Relaxed point defects in ZrTi2O6 (Pbcn)

Each is one defect in a periodic cell, named by the atoms that it adds and removes. Nearby atoms may have rearranged, and its site needn't be the most stable one. Unless it was free, the lattice is the bulk crystal's, which may come from another functional.

One interstitial O atom (O97Ti32Zr16, charge -2), loosely relaxed in r2SCAN:
145
Lattice="0 -10.6646 0 0 -5.3323 10.0012 -14.2344 0 0" pbc="T T T"
O -13.009 -8.362 0.138
O -8.345 -5.713 0.119
O -12.998 -3.033 0.134
O -8.364 -0.394 0.117
O -1.159 -10.188 0.313
O -1.144 -4.859 0.304
O -5.984 -7.556 0.364
O -5.964 -2.192 0.366
O -10.539 -9.979 0.728
O -10.824 -7.322 0.743
O -10.489 -4.636 0.735
O -10.847 -1.979 0.734
Ti -2.42 -8.942 0.891
Ti -2.396 -3.651 0.928
Ti -4.685 -0.928 0.928
Ti -4.732 -6.342 0.983
Zr -0.023 -6.584 1.209
Zr -7.125 -3.894 1.237
Zr -14.226 -1.212 1.24
Zr -7.085 -9.25 1.281
Ti -11.843 -8.967 1.617
Ti -9.526 -6.292 1.574
Ti -11.823 -3.633 1.574
Ti -9.526 -0.954 1.583
O -3.739 -9.966 1.719
O -3.385 -1.997 1.736
O -3.381 -7.327 1.755
O -3.713 -4.67 1.772
O -8.3 -2.22 2.145
O -13.121 -10.17 2.18
O -8.282 -7.54 2.173
O -13.068 -4.855 2.164
O -5.898 -11.007 2.318
O -1.153 -8.329 2.277
O -1.224 -3.045 2.35
O -5.899 -5.706 2.386
O -8.408 -10.25 2.588
O -12.954 -7.562 2.609
O -8.353 -4.951 2.634
O -13 -2.271 2.631
O -1.171 -11.11 2.817
O -1.121 -5.784 2.815
O -5.959 -3.129 2.822
O -5.957 -8.441 2.879
O -10.588 -11.322 3.194
O -10.516 -5.999 3.238
O -10.838 -8.675 3.263
O -10.835 -3.337 3.253
Ti -2.394 -12.374 3.393
Ti -2.373 -7.043 3.414
Ti -4.71 -4.363 3.42
Ti -4.782 -9.716 3.572
Zr -7.156 -6.755 3.739
Zr -14.226 -4.107 3.743
Zr -7.107 -12.176 3.768
Zr -0.086 -9.422 3.79
O -3.145 -8.74 4
Ti -11.835 -12.348 4.08
Ti -9.499 -9.71 4.108
Ti -11.831 -7.029 4.078
Ti -9.533 -4.373 4.1
O -3.772 -11.411 4.179
O -3.731 -6.041 4.247
O -3.369 -3.374 4.224
O -13.103 -11.109 4.65
O -6.264 -10.521 4.672
O -8.236 -8.532 4.708
O -13.08 -5.791 4.678
O -8.241 -3.191 4.684
O -1.226 -12.967 4.831
O -1.228 -7.648 4.871
O -5.874 -4.93 4.862
O -8.587 -11.252 4.987
O -13.003 -8.375 5.128
O -8.384 -5.762 5.118
O -13.01 -3.049 5.14
O -1.209 -10.243 5.349
O -6.026 -7.447 5.347
O -1.151 -4.891 5.322
O -5.938 -12.895 5.374
O -4.572 -9.501 5.594
O -10.876 -12.657 5.76
O -10.53 -9.988 5.766
O -10.825 -7.32 5.752
O -10.522 -4.663 5.75
Ti -4.705 -11.51 5.901
Ti -2.606 -9.056 5.885
Ti -4.705 -6.27 5.917
Ti -2.402 -3.637 5.904
Zr -14.208 -11.912 6.23
Zr -0.017 -6.581 6.241
Zr -6.893 -9.192 6.262
Zr -7.063 -3.881 6.279
Ti -9.518 -11.64 6.564
Ti -11.818 -8.948 6.576
Ti -9.482 -6.324 6.606
Ti -11.835 -3.645 6.595
O -3.447 -12.736 6.684
O -3.429 -7.39 6.727
O -3.7 -4.703 6.744
O -8.248 -12.853 7.18
O -3.292 -10.377 7.225
O -13.047 -10.199 7.151
O -8.208 -7.522 7.182
O -13.105 -4.857 7.18
O -1.252 -13.671 7.327
O -5.894 -5.671 7.344
O -5.866 -10.996 7.363
O -1.284 -8.406 7.361
O -12.992 -12.95 7.645
O -8.332 -10.253 7.557
O -13.021 -7.615 7.646
O -8.366 -4.924 7.62
O -1.172 -5.79 7.817
O -5.946 -13.761 7.869
O -0.985 -11.163 7.864
O -5.87 -8.428 7.891
O -10.824 -13.994 8.24
O -10.823 -8.649 8.245
O -10.519 -5.999 8.244
Ti -2.463 -12.202 8.278
O -10.499 -11.322 8.265
Ti -4.683 -15.018 8.42
Ti -2.381 -7.055 8.399
Ti -4.642 -9.745 8.488
Zr -14.224 -9.412 8.71
Zr -0.036 -14.707 8.752
Zr -7.1 -12.097 8.758
Zr -7.069 -6.753 8.779
Ti -9.493 -9.689 9.032
Ti -9.513 -15.013 9.089
Ti -11.826 -12.344 9.086
Ti -11.835 -7.004 9.09
O -3.394 -13.971 9.208
O -3.724 -6.004 9.222
O -3.409 -8.641 9.314
O -3.742 -11.375 9.384
O -8.239 -8.464 9.645
O -8.253 -13.797 9.679
O -13.05 -11.103 9.671
O -13.088 -5.768 9.67
O -5.891 -15.62 9.833
O -1.264 -12.915 9.8
O -5.877 -10.299 9.882
O -1.232 -7.599 9.859

One interstitial O atom (O97Ti32Zr16, charge -1, atomic moments summing to 0.9 μB), loosely relaxed in r2SCAN:
145
Lattice="0 -10.6646 0 0 -5.3323 10.0012 -14.2344 0 0" pbc="T T T"
O -13.004 -8.365 0.146
O -8.336 -5.707 0.129
O -13.001 -3.038 0.139
O -8.362 -0.382 0.134
O -1.158 -10.206 0.318
O -5.977 -7.55 0.34
O -1.147 -4.867 0.311
O -5.973 -2.196 0.354
O -10.534 -9.983 0.736
O -10.829 -7.321 0.748
O -10.491 -4.642 0.739
O -10.849 -1.982 0.743
Ti -2.414 -8.969 0.908
Ti -4.724 -6.332 0.95
Ti -2.393 -3.649 0.925
Ti -4.694 -0.956 0.895
Zr -0.003 -6.581 1.222
Zr -7.139 -3.893 1.246
Zr -14.227 -1.224 1.243
Zr -7.098 -9.251 1.263
Ti -11.836 -8.968 1.616
Ti -9.521 -6.298 1.578
Ti -11.818 -3.636 1.577
Ti -9.533 -0.955 1.589
O -3.742 -9.979 1.738
O -3.374 -7.322 1.726
O -3.389 -1.993 1.737
O -3.711 -4.669 1.763
O -8.3 -2.219 2.148
O -13.105 -10.189 2.175
O -8.275 -7.544 2.174
O -13.063 -4.87 2.16
O -5.897 -11.016 2.295
O -1.171 -8.342 2.29
O -5.891 -5.712 2.372
O -1.225 -3.041 2.35
O -8.39 -10.265 2.61
O -12.972 -7.588 2.631
O -8.352 -4.957 2.641
O -13.005 -2.284 2.64
O -1.168 -11.11 2.819
O -5.947 -8.446 2.845
O -1.119 -5.779 2.81
O -5.967 -3.122 2.821
O -10.571 -11.326 3.214
O -10.513 -6.005 3.243
O -10.835 -8.676 3.264
O -10.838 -3.341 3.255
Ti -2.399 -12.365 3.392
Ti -2.385 -7.02 3.385
Ti -4.715 -4.358 3.406
Ti -4.763 -9.724 3.492
Zr -7.118 -12.136 3.747
Zr -7.14 -6.759 3.742
Zr -14.216 -4.104 3.737
Zr -0.048 -9.419 3.77
O -3.23 -8.697 4.019
Ti -11.837 -12.35 4.085
Ti -9.499 -9.703 4.114
Ti -11.826 -7.028 4.086
Ti -9.531 -4.37 4.099
O -3.761 -11.384 4.204
O -3.722 -6.02 4.237
O -3.384 -3.357 4.228
O -13.104 -11.114 4.66
O -6.198 -10.452 4.652
O -8.236 -8.513 4.704
O -13.078 -5.791 4.674
O -8.249 -3.171 4.672
O -1.239 -12.95 4.843
O -1.242 -7.632 4.85
O -5.878 -4.939 4.851
O -8.528 -11.2 5.033
O -13.009 -8.371 5.141
O -8.366 -5.745 5.132
O -13.014 -3.046 5.146
O -1.198 -10.214 5.331
O -5.98 -7.5 5.323
O -1.15 -4.884 5.315
O -5.955 -12.884 5.352
O -10.866 -12.661 5.756
O -10.531 -9.991 5.768
O -4.546 -9.568 5.796
Ti -2.537 -8.988 5.845
O -10.83 -7.327 5.755
O -10.518 -4.665 5.754
Ti -4.715 -11.59 5.905
Ti -4.704 -6.268 5.904
Ti -2.396 -3.638 5.894
Zr -14.225 -11.905 6.241
Zr -0.013 -6.581 6.243
Zr -6.935 -9.208 6.266
Zr -7.093 -3.902 6.264
Ti -9.524 -11.644 6.571
Ti -11.827 -8.959 6.586
Ti -9.495 -6.325 6.601
Ti -11.836 -3.646 6.592
O -3.434 -12.713 6.722
O -3.415 -7.36 6.719
O -3.706 -4.688 6.734
O -8.261 -12.872 7.173
O -13.072 -10.202 7.158
O -3.285 -10.219 7.182
O -8.225 -7.535 7.172
O -13.095 -4.869 7.175
O -1.242 -13.697 7.332
O -1.255 -8.373 7.336
O -5.893 -5.687 7.333
O -5.854 -11.021 7.375
O -13.001 -12.951 7.647
O -8.326 -10.272 7.585
O -13.013 -7.615 7.65
O -8.358 -4.943 7.635
O -5.954 -13.775 7.842
O -1.166 -5.782 7.818
O -1.073 -11.15 7.855
O -5.92 -8.42 7.898
O -10.834 -13.998 8.245
O -10.829 -8.658 8.25
O -10.514 -6.004 8.25
O -10.5 -11.328 8.265
Ti -4.695 -15.023 8.403
Ti -2.428 -12.307 8.361
Ti -2.377 -7.044 8.391
Ti -4.687 -9.695 8.493
Zr -7.114 -12.106 8.746
Zr 0 -9.408 8.722
Zr -0.016 -14.731 8.752
Zr -7.099 -6.742 8.768
Ti -9.5 -9.69 9.047
Ti -9.521 -15.017 9.091
Ti -11.828 -12.348 9.088
Ti -11.833 -7.012 9.091
O -3.39 -13.997 9.226
O -3.721 -6.005 9.216
O -3.726 -11.366 9.329
O -3.419 -8.634 9.311
O -8.263 -13.793 9.674
O -13.066 -11.109 9.663
O -8.254 -8.456 9.65
O -13.086 -5.774 9.67
O -5.891 -15.62 9.822
O -1.243 -12.947 9.812
O -1.227 -7.613 9.846
O -5.867 -10.28 9.886

One interstitial O atom (O97Ti32Zr16, charge -3, atomic moments summing to 0.9 μB), loosely relaxed in r2SCAN:
145
Lattice="0 -10.6646 0 0 -5.3323 10.0012 -14.2344 0 0" pbc="T T T"
O -13.005 -8.369 0.132
O -8.353 -5.717 0.114
O -12.995 -3.036 0.132
O -8.367 -0.4 0.113
O -1.161 -10.188 0.31
O -1.145 -4.862 0.305
O -5.986 -7.557 0.369
O -5.964 -2.19 0.371
O -10.541 -9.98 0.728
O -10.823 -7.324 0.743
O -10.492 -4.636 0.737
O -10.846 -1.979 0.735
Ti -2.42 -8.935 0.887
Ti -2.395 -3.648 0.922
Ti -4.685 -0.919 0.933
Ti -4.734 -6.34 0.99
Zr -0.032 -6.587 1.208
Zr -7.118 -3.894 1.235
Zr -14.231 -1.214 1.242
Zr -7.079 -9.246 1.289
Ti -11.848 -8.97 1.618
Ti -9.528 -6.29 1.573
Ti -11.825 -3.632 1.576
Ti -9.522 -0.954 1.585
O -3.744 -9.959 1.709
O -3.374 -7.323 1.747
O -3.382 -1.995 1.731
O -3.713 -4.665 1.772
O -13.124 -10.168 2.182
O -8.285 -7.538 2.174
O -13.069 -4.851 2.166
O -8.298 -2.215 2.152
O -5.903 -11.006 2.323
O -1.153 -8.335 2.276
O -1.216 -3.044 2.337
O -5.905 -5.702 2.388
O -8.415 -10.241 2.582
O -12.948 -7.553 2.599
O -8.357 -4.947 2.63
O -12.995 -2.266 2.628
O -1.17 -11.114 2.812
O -1.121 -5.787 2.814
O -5.958 -3.128 2.82
O -5.963 -8.438 2.879
O -10.59 -11.325 3.192
O -10.519 -5.999 3.238
O -10.839 -8.678 3.263
O -10.831 -3.339 3.253
Ti -2.4 -12.378 3.397
Ti -2.379 -7.052 3.422
Ti -4.71 -4.367 3.424
Ti -4.782 -9.721 3.589
Zr -7.153 -6.757 3.739
Zr -0.002 -4.11 3.744
Zr -7.096 -12.181 3.781
Zr -0.107 -9.436 3.804
O -3.16 -8.733 3.997
Ti -11.834 -12.352 4.084
Ti -9.499 -9.711 4.109
Ti -11.834 -7.033 4.076
Ti -9.532 -4.376 4.101
O -3.765 -11.4 4.157
O -3.737 -6.038 4.233
O -3.363 -3.373 4.219
O -13.094 -11.112 4.65
O -6.274 -10.519 4.681
O -8.241 -8.535 4.71
O -13.081 -5.796 4.679
O -8.241 -3.195 4.689
O -1.208 -12.99 4.814
O -1.214 -7.66 4.861
O -5.882 -4.929 4.86
O -8.596 -11.261 4.979
O -12.998 -8.38 5.123
O -8.393 -5.769 5.111
O -13 -3.059 5.133
O -6.036 -7.442 5.345
O -1.151 -4.902 5.321
O -5.937 -12.9 5.374
O -1.19 -10.273 5.352
O -4.582 -9.494 5.614
O -10.874 -12.657 5.764
O -10.529 -9.987 5.767
O -10.824 -7.317 5.751
O -10.524 -4.661 5.751
Ti -4.695 -11.482 5.908
Ti -2.615 -9.055 5.9
Ti -4.705 -6.266 5.92
Ti -2.403 -3.632 5.906
Zr -14.226 -11.902 6.227
Zr -0.026 -6.588 6.238
Zr -6.883 -9.182 6.271
Zr -7.052 -3.87 6.282
Ti -9.514 -11.637 6.565
Ti -11.819 -8.946 6.576
Ti -9.484 -6.319 6.605
Ti -11.837 -3.642 6.597
O -3.429 -12.75 6.657
O -3.424 -7.374 6.725
O -3.702 -4.701 6.742
O -8.243 -12.845 7.184
O -3.288 -10.428 7.238
O -13.038 -10.197 7.154
O -8.212 -7.517 7.184
O -13.105 -4.857 7.179
O -1.24 -13.667 7.318
O -5.901 -5.657 7.348
O -5.874 -10.99 7.379
O -1.277 -8.406 7.363
O -12.986 -12.948 7.642
O -8.341 -10.243 7.55
O -13.017 -7.61 7.642
O -8.371 -4.915 7.614
O -1.172 -5.788 7.816
O -5.941 -13.754 7.875
O -0.966 -11.161 7.874
O -5.878 -8.413 7.896
O -10.819 -13.995 8.241
O -10.822 -8.648 8.246
O -10.521 -5.998 8.245
Ti -2.483 -12.191 8.263
O -10.499 -11.323 8.265
Ti -4.683 -15.022 8.422
Ti -2.385 -7.059 8.393
Ti -4.627 -9.755 8.482
Zr -0.041 -14.705 8.749
Zr -14.229 -9.417 8.707
Zr -7.089 -12.089 8.764
Zr -7.06 -6.757 8.776
Ti -9.493 -9.691 9.032
Ti -9.509 -15.014 9.091
Ti -11.828 -12.347 9.086
Ti -11.837 -7.005 9.092
O -3.391 -13.97 9.198
O -3.728 -6.002 9.223
O -3.395 -8.637 9.309
O -3.756 -11.376 9.395
O -8.241 -8.466 9.648
O -8.251 -13.801 9.683
O -13.046 -11.106 9.678
O -13.088 -5.769 9.671
O -5.895 -15.62 9.838
O -1.258 -12.919 9.799
O -5.888 -10.3 9.889
O -1.225 -7.598 9.856

One interstitial Zr atom (O96Ti32Zr17, charge +4), loosely relaxed in r2SCAN:
145
Lattice="0 -10.6646 0 0 -5.3323 10.0012 -14.2344 0 0" pbc="T T T"
O -13.005 -8.4 0.146
O -13.022 -3.05 0.149
O -8.339 -0.411 0.135
O -8.347 -5.716 0.184
O -5.969 -2.246 0.213
O -1.137 -10.222 0.317
O -5.964 -7.567 0.348
O -1.138 -4.898 0.317
O -10.492 -10.034 0.738
O -10.842 -7.377 0.737
O -10.852 -2.04 0.729
O -10.527 -4.706 0.759
Ti -2.341 -8.961 0.882
Ti -2.371 -3.648 0.872
Ti -4.728 -1.055 0.864
Ti -4.717 -6.376 0.994
Zr -7.191 -3.927 1.22
Zr -14.229 -1.273 1.226
Zr -7.158 -9.267 1.269
Zr -14.23 -6.6 1.258
Ti -11.814 -9.001 1.544
Ti -9.557 -1.014 1.541
Ti -9.554 -6.341 1.564
Ti -11.863 -3.673 1.578
O -3.687 -10.037 1.692
O -3.709 -4.678 1.705
O -3.408 -7.377 1.822
O -3.43 -2.033 1.753
O -13.036 -10.278 2.12
O -8.318 -7.624 2.119
O -8.328 -2.297 2.111
O -13.085 -4.927 2.157
O -1.247 -3.059 2.337
O -5.86 -11.117 2.396
O -1.221 -8.379 2.356
O -5.841 -5.742 2.438
O -13.007 -7.683 2.644
O -13.025 -2.348 2.647
O -8.329 -10.384 2.663
O -8.332 -5.03 2.66
O -1.141 -11.129 2.798
O -5.961 -8.524 2.846
O -1.159 -5.806 2.839
O -5.996 -3.116 2.75
O -10.496 -11.389 3.234
Ti -4.676 -9.818 3.227
O -10.864 -8.715 3.233
O -10.498 -6.052 3.249
O -10.858 -3.389 3.227
Ti -4.671 -4.265 3.294
Ti -2.41 -12.347 3.376
Ti -2.391 -7.018 3.436
Zr -14.132 -9.458 3.645
Zr -7.235 -12.155 3.68
Zr -7.238 -6.755 3.652
Zr -14.225 -4.107 3.723
Ti -9.581 -9.751 4.031
Ti -11.833 -12.417 4.059
Ti -11.843 -7.05 4.086
Ti -9.549 -4.396 4.065
O -3.753 -11.331 4.227
O -3.38 -3.306 4.242
O -3.413 -8.73 4.322
O -3.7 -5.949 4.251
O -12.999 -11.137 4.644
O -8.342 -8.45 4.605
O -8.334 -3.099 4.629
O -13.077 -5.802 4.653
O -1.203 -12.934 4.827
O -1.227 -7.671 4.88
O -5.79 -4.611 4.922
O -5.806 -10.047 5.08
O -12.99 -8.402 5.132
O -8.339 -11.047 5.174
O -8.317 -5.665 5.154
O -13.012 -3.058 5.157
O -6.05 -12.749 5.298
O -1.005 -10.305 5.257
O -6.036 -7.161 5.262
O -1.14 -4.87 5.326
O -10.852 -12.701 5.736
O -10.835 -7.345 5.741
O -10.505 -4.686 5.738
O -10.435 -9.991 5.781
Ti -4.738 -11.68 5.932
Zr -4.739 -8.452 5.897
Ti -4.65 -5.665 5.909
Ti -2.287 -3.541 5.869
Ti -2.049 -9.088 5.954
Zr -14.138 -11.947 6.241
Zr -7.528 -9.327 6.259
Zr -14.204 -6.557 6.257
Zr -7.235 -3.847 6.251
Ti -9.587 -11.703 6.599
Ti -11.83 -8.99 6.574
Ti -9.549 -6.298 6.558
Ti -11.83 -3.676 6.589
O -3.354 -12.616 6.743
O -3.402 -7.188 6.712
O -3.602 -9.958 6.787
O -3.622 -4.501 6.866
O -8.312 -12.922 7.172
O -13.047 -10.252 7.16
O -8.31 -7.589 7.157
O -13.069 -4.915 7.158
O -1.183 -13.681 7.346
O -1.169 -8.365 7.384
O -5.802 -5.719 7.422
O -5.732 -11.217 7.498
O -5.937 -8.633 7.604
O -12.977 -7.65 7.628
O -12.978 -13.001 7.655
O -8.353 -10.418 7.728
O -8.325 -5.013 7.659
O -6.016 -13.818 7.823
O -1.137 -11.103 7.779
O -1.144 -5.788 7.823
O -10.825 -14.028 8.237
O -10.54 -11.359 8.245
O -10.51 -6.021 8.226
O -10.843 -8.701 8.25
Ti -2.364 -12.348 8.388
Ti -2.415 -6.981 8.429
Ti -4.769 -14.955 8.534
Ti -4.693 -9.86 8.583
Zr -14.215 -14.785 8.742
Zr -7.167 -6.763 8.717
Zr -7.137 -12.139 8.766
Zr -14.176 -9.476 8.767
Ti -9.517 -15.044 9.074
Ti -11.838 -12.391 9.091
Ti -9.575 -9.722 9.123
Ti -11.829 -7.034 9.065
O -3.415 -8.658 9.212
O -3.396 -13.957 9.278
O -3.671 -11.347 9.321
O -3.713 -5.98 9.266
O -8.282 -8.479 9.616
O -13.08 -5.809 9.642
O -8.265 -13.817 9.657
O -13.075 -11.145 9.669
O -1.216 -12.962 9.848
O -5.881 -15.618 9.924
O -5.892 -10.307 9.922
O -1.261 -7.618 9.852

One interstitial Zr atom (O96Ti32Zr17, charge +5, atomic moments summing to 0.9 μB), loosely relaxed in r2SCAN:
145
Lattice="0 -10.6646 0 0 -5.3323 10.0012 -14.2344 0 0" pbc="T T T"
O -13.007 -8.387 0.147
O -8.337 -0.388 0.145
O -8.355 -5.693 0.202
O -13.025 -3.038 0.15
O -5.969 -2.237 0.193
O -1.135 -10.216 0.313
O -1.134 -4.896 0.311
O -5.984 -7.563 0.364
O -10.497 -10.03 0.736
O -10.842 -7.369 0.737
O -10.854 -2.034 0.726
O -10.53 -4.699 0.754
Ti -2.329 -8.956 0.894
Ti -2.36 -3.657 0.885
Ti -4.727 -1.058 0.865
Ti -4.729 -6.381 1.006
Zr -7.187 -3.918 1.21
Zr -14.221 -1.266 1.217
Zr -7.161 -9.26 1.274
Zr -14.222 -6.594 1.256
Ti -11.82 -8.995 1.541
Ti -9.563 -1.011 1.544
Ti -9.565 -6.332 1.581
Ti -11.866 -3.667 1.574
O -3.688 -10.036 1.681
O -3.706 -4.683 1.709
O -3.429 -2.035 1.748
O -3.412 -7.382 1.827
O -13.038 -10.274 2.116
O -8.315 -7.609 2.119
O -8.326 -2.288 2.107
O -13.083 -4.927 2.155
O -1.246 -3.065 2.342
O -5.86 -11.113 2.387
O -1.223 -8.382 2.362
O -5.837 -5.747 2.448
O -13.01 -7.68 2.647
O -13.029 -2.347 2.648
O -8.331 -10.376 2.665
O -8.33 -5.018 2.665
O -5.993 -3.114 2.743
O -1.138 -11.132 2.794
O -1.16 -5.807 2.837
O -5.965 -8.523 2.863
O -10.502 -11.383 3.229
Ti -4.676 -9.812 3.209
O -10.872 -8.708 3.232
O -10.859 -3.38 3.223
O -10.498 -6.042 3.258
Ti -4.675 -4.266 3.293
Ti -2.386 -12.363 3.362
Ti -2.39 -7.016 3.436
Zr -14.127 -9.456 3.648
Zr -7.236 -12.145 3.676
Zr -7.24 -6.743 3.663
Zr -14.217 -4.112 3.726
Ti -9.594 -9.75 4.022
Ti -11.835 -12.416 4.054
Ti -11.844 -7.048 4.089
Ti -9.552 -4.387 4.06
O -3.747 -11.336 4.203
O -3.386 -3.308 4.248
O -3.418 -8.747 4.325
O -3.707 -5.959 4.263
O -12.994 -11.129 4.641
O -8.365 -8.429 4.588
O -8.336 -3.086 4.629
O -13.074 -5.796 4.651
O -1.201 -12.943 4.827
O -1.237 -7.675 4.886
O -5.8 -4.631 4.918
O -5.824 -10.09 5.087
O -12.994 -8.391 5.138
O -8.346 -11.042 5.167
O -8.314 -5.643 5.162
O -13.012 -3.051 5.157
O -6.04 -12.771 5.28
O -1.004 -10.309 5.255
O -6.061 -7.188 5.3
O -1.138 -4.879 5.323
O -10.855 -12.692 5.734
O -10.837 -7.333 5.746
O -10.503 -4.676 5.738
Ti -4.684 -11.722 5.843
O -10.416 -9.975 5.79
Zr -4.746 -8.491 5.892
Ti -4.663 -5.686 5.909
Ti -2.286 -3.557 5.863
Ti -2.052 -9.098 5.954
Zr -14.128 -11.946 6.232
Zr -7.564 -9.31 6.237
Zr -7.241 -3.833 6.236
Zr -14.199 -6.561 6.251
Ti -9.586 -11.701 6.593
Ti -11.827 -8.983 6.575
Ti -9.55 -6.284 6.556
Ti -11.833 -3.671 6.585
O -3.349 -12.624 6.731
O -3.437 -7.213 6.73
O -3.604 -9.994 6.786
O -3.625 -4.517 6.862
O -8.314 -12.922 7.177
O -13.039 -10.251 7.156
O -8.304 -7.572 7.161
O -13.066 -4.916 7.154
O -1.186 -13.688 7.347
O -1.18 -8.369 7.388
O -5.825 -5.69 7.432
O -5.715 -11.335 7.516
O -5.945 -8.783 7.586
O -12.983 -7.654 7.634
O -12.981 -13 7.658
O -8.33 -10.424 7.734
O -8.327 -4.989 7.664
O -5.971 -13.751 7.818
O -1.129 -11.104 7.774
O -1.146 -5.789 7.818
O -10.828 -14.017 8.235
O -10.529 -11.352 8.246
O -10.841 -8.69 8.25
O -10.504 -6.011 8.229
Ti -2.334 -12.354 8.38
Ti -2.402 -6.98 8.424
Ti -4.716 -14.985 8.55
Ti -4.628 -9.877 8.61
Zr -14.206 -14.781 8.74
Zr -7.193 -6.732 8.738
Zr -7.214 -12.149 8.822
Zr -14.166 -9.47 8.763
Ti -9.537 -15.039 9.073
Ti -11.836 -12.381 9.09
Ti -9.576 -9.712 9.121
Ti -11.829 -7.029 9.063
O -3.414 -8.656 9.224
O -3.393 -13.957 9.276
O -3.662 -11.368 9.322
O -3.712 -5.977 9.262
O -8.288 -8.464 9.615
O -13.076 -5.799 9.637
O -8.281 -13.804 9.667
O -13.07 -11.133 9.666
O -1.215 -12.958 9.85
O -5.878 -15.599 9.916
O -5.879 -10.31 9.921
O -1.267 -7.614 9.856

One interstitial Zr atom (O96Ti32Zr17, charge +3, atomic moments summing to 0.9 μB), loosely relaxed in r2SCAN:
145
Lattice="0 -10.6646 0 0 -5.3323 10.0012 -14.2344 0 0" pbc="T T T"
O -13.004 -8.397 0.144
O -13.017 -3.05 0.146
O -8.343 -0.412 0.134
O -8.355 -5.723 0.181
O -5.967 -2.254 0.216
O -1.136 -10.219 0.319
O -1.138 -4.893 0.319
O -5.963 -7.58 0.35
O -10.495 -10.03 0.743
O -10.843 -7.372 0.741
O -10.849 -2.036 0.735
O -10.529 -4.703 0.767
Ti -2.358 -8.969 0.889
Ti -2.375 -3.641 0.873
Ti -4.718 -1.052 0.86
Ti -4.723 -6.368 0.985
Zr -7.177 -3.936 1.212
Zr 0 -1.266 1.225
Zr -7.147 -9.273 1.266
Zr 0.001 -6.595 1.255
Ti -9.554 -1.01 1.548
Ti -11.82 -8.998 1.552
Ti -9.551 -6.343 1.571
Ti -11.864 -3.667 1.582
O -3.694 -10.043 1.676
O -3.714 -4.671 1.702
O -3.403 -7.371 1.805
O -3.423 -2.03 1.756
O -13.044 -10.267 2.129
O -8.315 -7.623 2.123
O -8.324 -2.293 2.114
O -13.084 -4.918 2.161
O -1.244 -3.054 2.34
O -5.874 -11.113 2.371
O -1.219 -8.379 2.351
O -5.842 -5.74 2.441
O -13.004 -7.67 2.644
O -13.021 -2.336 2.644
O -8.333 -10.375 2.664
O -8.33 -5.026 2.659
O -1.143 -11.126 2.794
O -5.975 -8.523 2.847
O -1.158 -5.798 2.829
O -5.994 -3.116 2.752
O -10.502 -11.382 3.237
Ti -4.687 -9.816 3.246
O -10.859 -8.709 3.234
O -10.856 -3.383 3.233
O -10.495 -6.047 3.254
Ti -4.673 -4.27 3.305
Ti -2.409 -12.342 3.385
Ti -2.389 -7.02 3.423
Zr -7.23 -12.148 3.675
Zr -14.148 -9.455 3.666
Zr -7.226 -6.76 3.658
Zr -14.229 -4.103 3.726
Ti -9.578 -9.746 4.04
Ti -11.837 -12.41 4.064
Ti -11.843 -7.047 4.089
Ti -9.543 -4.391 4.067
O -3.758 -11.336 4.238
O -3.684 -5.939 4.237
O -3.38 -3.304 4.244
O -3.394 -8.72 4.286
O -13.008 -11.134 4.647
O -8.337 -8.448 4.614
O -8.328 -3.099 4.63
O -13.068 -5.795 4.658
O -1.205 -12.942 4.829
O -1.189 -7.635 4.858
O -5.78 -4.622 4.925
O -5.837 -10.082 5.059
O -12.976 -8.403 5.131
O -8.347 -11.048 5.174
O -5.999 -7.179 5.247
O -8.311 -5.667 5.156
O -13.01 -3.055 5.154
O -6.054 -12.768 5.293
O -1.035 -10.298 5.252
O -1.133 -4.87 5.327
O -10.851 -12.693 5.738
O -10.829 -7.338 5.744
O -10.503 -4.676 5.741
O -10.439 -9.989 5.784
Ti -4.737 -11.711 5.942
Ti -2.086 -9.03 5.92
Zr -4.729 -8.527 5.901
Ti -4.658 -5.741 5.897
Ti -2.301 -3.559 5.875
Zr -14.163 -11.925 6.236
Zr -7.226 -3.848 6.249
Zr -7.522 -9.322 6.271
Zr -14.202 -6.55 6.262
Ti -9.58 -11.703 6.604
Ti -11.827 -8.983 6.583
Ti -9.546 -6.289 6.563
Ti -11.832 -3.663 6.592
O -3.399 -7.205 6.705
O -3.362 -12.644 6.751
O -3.596 -10.002 6.811
O -3.631 -4.53 6.849
O -8.307 -12.919 7.176
O -13.05 -10.236 7.163
O -8.312 -7.58 7.162
O -13.07 -4.901 7.164
O -1.183 -13.68 7.342
O -1.161 -8.345 7.381
O -5.812 -5.727 7.413
O -5.757 -11.224 7.481
O -12.979 -12.983 7.649
O -5.96 -8.632 7.616
O -12.966 -7.635 7.627
O -8.359 -10.413 7.73
O -8.329 -5.002 7.66
O -6.007 -13.825 7.821
O -1.129 -11.107 7.795
O -1.147 -5.78 7.825
O -10.826 -14.022 8.241
O -10.543 -11.354 8.249
O -10.511 -6.016 8.229
O -10.838 -8.696 8.258
Ti -2.364 -12.344 8.396
Ti -2.408 -7.003 8.413
Ti -4.757 -14.976 8.52
Ti -4.677 -9.862 8.547
Zr -14.224 -14.777 8.746
Zr -7.16 -6.763 8.723
Zr -7.131 -12.142 8.776
Zr -14.191 -9.462 8.762
Ti -9.517 -15.041 9.078
Ti -11.844 -12.385 9.093
Ti -9.575 -9.723 9.131
Ti -11.828 -7.029 9.072
O -3.403 -8.661 9.212
O -3.389 -13.973 9.268
O -3.672 -11.362 9.333
O -3.716 -5.993 9.253
O -8.28 -8.482 9.621
O -13.078 -5.804 9.647
O -8.264 -13.819 9.662
O -13.077 -11.139 9.672
O -1.214 -12.963 9.844
O -5.886 -15.629 9.907
O -5.9 -10.33 9.913
O -1.252 -7.616 9.855
